Relaxed structures from a DFT study of SiPh(OMe)3 adsorbed on amorphous SiO2 with 4.1 F per nm²

They can include metastable forms and reference structures, such as a clean host or a free molecule. Learned potentials proposed many of the starting structures, and made any amorphous part.

A slab (C9F6H20O57Si30), relaxed in r2SCAN+rVV10 with the first 34 atoms held:
122
Lattice="12.0481 0 0 -0.1842 12.0409 0 0 0 34" pbc="T T F"
H 6.495 8.504 5
H 1.397 2.37 5.221
H 5.891 4.253 5.189
H 11.44 11.547 5.236
O 0.269 11.591 5.618
O 0.771 2.226 5.933
O 8.161 3.645 6.092
H 10.633 4.226 6.212
Si 6.606 3.958 6.436
Si 6.571 8.685 6.449
Si 0.771 0.764 6.654
O 7.192 10.182 6.744
H 2.94 4.14 6.884
Si 9.444 3.98 7.027
O 5.941 2.668 7.147
O 7.549 7.546 7.092
O 5.076 8.57 7.086
O 2.237 0.405 7.21
O 6.488 5.182 7.481
O 9.145 0.083 7.704
O 11.695 0.874 7.784
O 9.067 5.368 7.81
O 3.884 10.753 7.875
O 9.703 2.679 7.951
Si 7.654 6.183 7.968
Si 7.948 10.878 8
Si 3.326 0.06 8.346
Si 10.2 1.178 8.301
Si 4.285 9.267 8.312
O 8.806 9.659 8.647
O 2.967 8.441 8.835
O 6.863 11.426 9.101
O 5.329 9.28 9.562
O 2.308 11.819 9.685
Si 3.025 4.302 8.326
O 3.043 5.898 8.451
O 4.471 1.163 8.659
Si 5.362 2.513 8.661
O 4.39 3.747 8.992
O 1.813 3.598 9.139
O 7.303 6.459 9.517
Si 2.849 7.018 9.569
O 6.542 2.615 9.781
O 10.355 1.104 9.902
Si 9.18 9.482 10.224
O 1.407 6.747 10.261
O 11.752 3.285 10.544
O 10.654 10.037 10.504
O 4.124 7.043 10.584
O 9.056 3.192 10.732
Si 1.323 3.323 10.662
O 9.005 7.963 10.736
Si 7.103 11.498 10.709
Si 10.47 2.382 10.902
Si 4.966 8.401 10.926
O 7.977 0.866 11.048
Si 7.632 2.441 10.962
Si 7.66 7.084 10.954
Si 2.002 0.297 11.132
O 8.134 10.341 11.101
O 1.98 1.93 11.207
O 0.307 11.848 11.343
O 6.402 7.95 11.525
O 1.739 4.571 11.63
O 5.849 11.381 11.732
H 4.873 4.955 11.825
Si 1.219 6.117 11.756
Si 11.4 10.643 11.802
O 4.009 9.273 11.888
O 7.977 5.92 12.021
O 2.737 11.615 12.255
O 10.714 1.865 12.402
O 11.763 6.05 12.394
O 0.221 9.413 12.368
O 7.129 2.81 12.46
O 1.911 7.282 12.652
H 4.311 3.556 12.774
C 4.71 4.575 12.836
O 10.345 11.291 12.867
Si 3.354 10.29 12.969
H 5.665 4.544 13.36
Si 1.128 8.512 13.365
Si 5.892 11.405 13.375
Si 10.264 0.742 13.457
F 9.231 4.248 13.542
O 3.795 5.439 13.496
Si 8.574 5.681 13.487
Si 7.38 1.937 13.815
O 6.189 0.861 13.933
O 8.745 1.074 13.872
Si 11.313 6.496 13.901
O 9.717 6.747 13.873
O 2.267 9.524 13.904
F 7.113 10.539 13.862
O 4.543 10.762 13.946
H 1.755 3.196 14.445
O 0.05 7.833 14.38
F 7.431 5.752 14.549
F 11.156 0.887 14.744
H 5.401 7.565 14.652
F 11.588 5.32 14.906
H 1.616 0.802 15.004
F 7.304 2.912 15.035
C 2.499 2.757 15.106
Si 3.621 5.328 15.119
C 2.419 1.404 15.413
O 2.244 6.176 15.382
C 3.517 3.56 15.641
C 5.209 7.37 15.712
O 4.861 6.007 15.929
H 4.41 8.038 16.051
C 3.36 0.831 16.261
H 6.116 7.582 16.275
C 4.452 2.965 16.495
H 3.118 11.815 16.498
C 1.759 6.299 16.718
H 0.989 7.069 16.726
C 4.374 1.611 16.803
H 5.252 3.567 16.911
H 1.322 5.356 17.057
H 2.561 6.588 17.405
H 5.108 1.164 17.464

A slab (C9F6H20O57Si30), relaxed in r2SCAN+rVV10 with the first 34 atoms held:
122
Lattice="12.0481 0 0 -0.1842 12.0409 0 0 0 34" pbc="T T F"
H 6.495 8.504 5
H 1.397 2.37 5.221
H 5.891 4.253 5.189
H 11.44 11.547 5.236
O 0.269 11.591 5.618
O 0.771 2.226 5.933
O 8.161 3.645 6.092
H 10.633 4.226 6.212
Si 6.606 3.958 6.436
Si 6.571 8.685 6.449
Si 0.771 0.764 6.654
O 7.192 10.182 6.744
H 2.94 4.14 6.884
Si 9.444 3.98 7.027
O 5.941 2.668 7.147
O 7.549 7.546 7.092
O 5.076 8.57 7.086
O 2.237 0.405 7.21
O 6.488 5.182 7.481
O 9.145 0.083 7.704
O 11.695 0.874 7.784
O 9.067 5.368 7.81
O 3.884 10.753 7.875
O 9.703 2.679 7.951
Si 7.654 6.183 7.968
Si 7.948 10.878 8
Si 3.326 0.06 8.346
Si 10.2 1.178 8.301
Si 4.285 9.267 8.312
O 8.806 9.659 8.647
O 2.967 8.441 8.835
O 6.863 11.426 9.101
O 5.329 9.28 9.562
O 2.308 11.819 9.685
Si 3.026 4.303 8.326
O 3.046 5.898 8.451
O 4.471 1.163 8.659
Si 5.362 2.512 8.661
O 4.391 3.747 8.992
O 1.814 3.6 9.139
O 7.304 6.459 9.518
Si 2.849 7.018 9.568
O 6.542 2.614 9.781
O 10.357 1.105 9.902
Si 9.18 9.482 10.224
O 1.406 6.746 10.257
O 11.753 3.287 10.543
O 10.653 10.04 10.502
O 4.123 7.044 10.585
O 9.057 3.193 10.731
Si 1.323 3.325 10.662
O 9.006 7.964 10.736
Si 7.104 11.498 10.709
Si 10.471 2.384 10.901
Si 4.966 8.402 10.926
O 7.979 0.866 11.048
Si 7.633 2.441 10.962
Si 7.661 7.085 10.954
Si 2.003 0.299 11.131
O 8.134 10.34 11.101
O 1.98 1.931 11.206
O 0.308 11.85 11.343
O 6.402 7.949 11.525
O 1.74 4.573 11.63
O 5.85 11.383 11.733
H 4.886 4.963 11.813
Si 1.218 6.119 11.754
Si 11.4 10.645 11.8
O 4.011 9.275 11.889
O 7.98 5.921 12.022
O 2.739 11.618 12.255
O 10.716 1.868 12.402
O 11.763 6.051 12.393
O 0.218 9.415 12.366
O 7.132 2.81 12.46
O 1.91 7.286 12.646
H 4.307 3.576 12.768
C 4.717 4.59 12.825
O 10.345 11.293 12.866
Si 3.355 10.292 12.968
H 5.67 4.552 13.352
Si 1.128 8.515 13.363
Si 5.893 11.406 13.376
Si 10.268 0.744 13.457
F 9.236 4.248 13.54
O 3.81 5.468 13.479
Si 8.577 5.681 13.487
Si 7.384 1.938 13.816
O 6.194 0.861 13.936
O 8.75 1.077 13.875
Si 11.316 6.498 13.901
O 9.719 6.746 13.877
O 2.267 9.527 13.902
F 7.112 10.537 13.863
O 4.542 10.766 13.947
O 0.05 7.837 14.379
H 1.786 3.232 14.457
F 7.435 5.749 14.55
H 5.421 7.609 14.597
F 11.165 0.888 14.741
F 11.598 5.324 14.908
H 1.663 0.842 15.034
F 7.309 2.915 15.035
C 2.534 2.802 15.119
Si 3.643 5.377 15.104
C 2.464 1.452 15.436
O 2.263 6.221 15.366
C 3.55 3.615 15.645
C 5.226 7.433 15.66
O 4.883 6.072 15.9
H 4.424 8.103 15.984
H 6.132 7.658 16.222
C 3.412 0.89 16.285
C 4.491 3.032 16.501
H 3.178 11.876 16.528
C 1.785 6.353 16.704
H 1.023 7.131 16.713
C 4.423 1.681 16.818
H 5.288 3.643 16.909
H 1.341 5.415 17.047
H 2.592 6.636 17.387
H 5.162 1.243 17.479

A slab (C9F6H20O57Si30), relaxed in r2SCAN+rVV10 with the first 34 atoms held:
122
Lattice="12.0481 0 0 -0.1842 12.0409 0 0 0 34" pbc="T T F"
H 6.495 8.504 5
H 1.397 2.37 5.221
H 5.891 4.253 5.189
H 11.44 11.547 5.236
O 0.269 11.591 5.618
O 0.771 2.226 5.933
O 8.161 3.645 6.092
H 10.633 4.226 6.212
Si 6.606 3.958 6.436
Si 6.571 8.685 6.449
Si 0.771 0.764 6.654
O 7.192 10.182 6.744
H 2.94 4.14 6.884
Si 9.444 3.98 7.027
O 5.941 2.668 7.147
O 7.549 7.546 7.092
O 5.076 8.57 7.086
O 2.237 0.405 7.21
O 6.488 5.182 7.481
O 9.145 0.083 7.704
O 11.695 0.874 7.784
O 9.067 5.368 7.81
O 3.884 10.753 7.875
O 9.703 2.679 7.951
Si 7.654 6.183 7.968
Si 7.948 10.878 8
Si 3.326 0.06 8.346
Si 10.2 1.178 8.301
Si 4.285 9.267 8.312
O 8.806 9.659 8.647
O 2.967 8.441 8.835
O 6.863 11.426 9.101
O 5.329 9.28 9.562
O 2.308 11.819 9.685
Si 3.027 4.303 8.326
O 3.05 5.899 8.449
O 4.472 1.162 8.659
Si 5.362 2.512 8.661
O 4.391 3.746 8.993
O 1.814 3.605 9.141
O 7.305 6.458 9.518
Si 2.85 7.018 9.567
O 6.543 2.614 9.781
O 10.356 1.105 9.902
Si 9.18 9.483 10.224
O 1.406 6.743 10.253
O 11.753 3.287 10.543
O 10.653 10.041 10.503
O 4.122 7.045 10.586
O 9.057 3.193 10.731
Si 1.324 3.326 10.663
O 9.007 7.965 10.736
Si 7.103 11.499 10.709
Si 10.472 2.384 10.901
Si 4.966 8.402 10.927
O 7.98 0.867 11.047
Si 7.633 2.441 10.963
Si 7.662 7.085 10.955
Si 2.002 0.301 11.13
O 8.133 10.34 11.102
O 1.983 1.933 11.206
O 0.304 11.857 11.338
O 6.402 7.949 11.525
O 1.738 4.574 11.634
O 5.85 11.386 11.734
H 4.905 4.975 11.822
Si 1.216 6.12 11.752
Si 11.401 10.649 11.798
O 4.013 9.277 11.89
O 7.981 5.921 12.023
O 2.734 11.618 12.256
O 10.716 1.868 12.402
O 11.76 6.055 12.391
O 0.228 9.423 12.36
O 7.132 2.81 12.461
O 1.907 7.289 12.643
H 4.295 3.595 12.768
C 4.721 4.603 12.831
O 10.348 11.294 12.866
Si 3.354 10.294 12.969
H 5.668 4.547 13.367
Si 1.129 8.518 13.36
Si 5.892 11.409 13.377
Si 10.269 0.744 13.457
F 9.242 4.244 13.534
O 3.821 5.494 13.478
Si 8.58 5.676 13.487
Si 7.386 1.938 13.817
O 6.194 0.863 13.938
O 8.75 1.075 13.874
Si 11.317 6.501 13.9
O 9.719 6.742 13.881
O 2.269 9.526 13.904
F 7.109 10.538 13.864
O 4.54 10.772 13.947
O 0.045 7.845 14.372
H 1.787 3.28 14.46
F 7.438 5.737 14.551
H 5.472 7.618 14.578
F 11.165 0.889 14.742
F 11.612 5.331 14.907
H 1.652 0.889 15.033
F 7.313 2.915 15.036
C 2.531 2.846 15.123
Si 3.653 5.414 15.104
C 2.455 1.496 15.437
O 2.279 6.268 15.362
C 5.254 7.462 15.64
C 3.55 3.654 15.651
O 4.897 6.108 15.896
H 4.45 8.144 15.935
H 6.149 7.691 16.215
C 3.399 0.928 16.287
C 4.488 3.066 16.506
H 3.16 11.914 16.529
C 1.807 6.418 16.701
H 1.028 7.179 16.699
C 4.413 1.714 16.822
H 5.287 3.672 16.916
H 1.386 5.479 17.069
H 2.613 6.734 17.371
H 5.15 1.272 17.482

A slab (C9F6H20O57Si30), relaxed in r2SCAN+rVV10 with the first 34 atoms held:
122
Lattice="12.0481 0 0 -0.1842 12.0409 0 0 0 34" pbc="T T F"
H 6.495 8.504 5
H 1.397 2.37 5.221
H 5.891 4.253 5.189
H 11.44 11.547 5.236
O 0.269 11.591 5.618
O 0.771 2.226 5.933
O 8.161 3.645 6.092
H 10.633 4.226 6.212
Si 6.606 3.958 6.436
Si 6.571 8.685 6.449
Si 0.771 0.764 6.654
O 7.192 10.182 6.744
H 2.94 4.14 6.884
Si 9.444 3.98 7.027
O 5.941 2.668 7.147
O 7.549 7.546 7.092
O 5.076 8.57 7.086
O 2.237 0.405 7.21
O 6.488 5.182 7.481
O 9.145 0.083 7.704
O 11.695 0.874 7.784
O 9.067 5.368 7.81
O 3.884 10.753 7.875
O 9.703 2.679 7.951
Si 7.654 6.183 7.968
Si 7.948 10.878 8
Si 3.326 0.06 8.346
Si 10.2 1.178 8.301
Si 4.285 9.267 8.312
O 8.806 9.659 8.647
O 2.967 8.441 8.835
O 6.863 11.426 9.101
O 5.329 9.28 9.562
O 2.308 11.819 9.685
Si 3.004 4.296 8.326
O 2.966 5.885 8.502
O 4.47 1.166 8.663
Si 5.361 2.516 8.664
O 4.386 3.755 8.969
O 1.807 3.544 9.118
O 7.304 6.454 9.518
Si 2.825 7.035 9.6
O 6.521 2.622 9.813
O 10.36 1.098 9.9
Si 9.185 9.479 10.222
O 1.398 6.811 10.344
O 11.74 3.289 10.541
O 10.663 10.021 10.503
Si 1.309 3.311 10.644
O 4.124 7.056 10.58
O 9.056 3.191 10.726
O 9.011 7.961 10.728
Si 7.111 11.498 10.708
Si 10.465 2.376 10.898
Si 4.972 8.403 10.931
O 7.989 0.866 11.037
Si 7.636 2.438 10.977
Si 7.666 7.086 10.951
Si 2.002 0.291 11.132
O 8.144 10.343 11.101
O 1.958 1.923 11.212
H 4.175 4.579 11.267
O 0.32 11.811 11.35
O 6.412 7.954 11.521
O 1.735 4.575 11.584
O 5.864 11.397 11.743
Si 1.222 6.108 11.815
Si 11.42 10.601 11.805
H 5.804 4.752 11.917
O 4.025 9.283 11.899
O 7.997 5.925 12.018
C 4.768 4.538 12.176
O 2.751 11.631 12.254
O 10.718 1.844 12.393
O 0.229 9.351 12.356
O 7.193 2.79 12.499
O 11.78 6.021 12.484
H 4.718 3.53 12.598
O 1.947 7.233 12.748
O 10.379 11.255 12.88
Si 3.363 10.303 12.971
O 4.316 5.521 13.091
Si 1.148 8.502 13.392
Si 5.904 11.412 13.385
Si 10.306 0.712 13.456
Si 8.583 5.7 13.491
F 9.271 4.281 13.552
Si 7.441 1.917 13.85
H 0.765 3.317 13.767
O 8.79 1.025 13.892
O 9.707 6.79 13.877
O 2.266 9.548 13.896
F 7.1 10.51 13.87
O 4.534 10.813 13.948
O 6.234 0.856 13.973
Si 11.302 6.519 13.969
H 2.344 2.676 14.279
O 2.082 4.745 14.439
O 0.079 7.839 14.429
C 1.57 3.418 14.497
Si 3.662 5.182 14.539
F 7.422 5.741 14.537
F 11.23 0.884 14.718
H 5.634 7.361 14.827
F 7.408 2.872 15.087
O 4.532 3.926 15.124
F 11.495 5.401 15.056
H 1.152 3.225 15.487
C 4.814 7.582 15.501
C 3.71 6.72 15.555
H 5.736 9.368 16.248
C 4.873 8.715 16.302
C 2.663 7.036 16.429
C 4.452 3.467 16.465
H 1.794 6.388 16.479
H 5.126 2.617 16.57
H 3.437 3.144 16.718
H 4.758 4.25 17.164
C 2.714 8.178 17.221
C 3.821 9.016 17.16
H 3.863 9.905 17.777
H 1.89 8.414 17.884

The free adsorbate (C9H14O3Si), relaxed in r2SCAN+rVV10:
27
C9H14O3Si
Si -0.084 0.912 -0.392
C 0.759 -1.411 1.047
C 0.652 -2.737 1.448
C -0.395 -3.523 0.981
C -1.335 -2.982 0.111
C -1.225 -1.656 -0.288
C -0.177 -0.847 0.172
H 1.576 -0.801 1.414
H 1.385 -3.159 2.126
H -0.478 -4.557 1.294
H -2.152 -3.592 -0.254
H -1.964 -1.242 -0.967
C -1.978 1.821 1.243
O -1.45 1.742 -0.072
H -2.26 0.832 1.616
H -1.257 2.264 1.937
H -2.866 2.452 1.21
C 1.617 2.894 0.171
O 1.216 1.545 0.373
H 0.838 3.59 0.497
H 1.835 3.088 -0.883
H 2.518 3.071 0.758
C 1.09 0.431 -2.732
O 0.038 1.056 -2.011
H 2.071 0.751 -2.366
H 1.029 -0.659 -2.654
H 0.996 0.716 -3.779
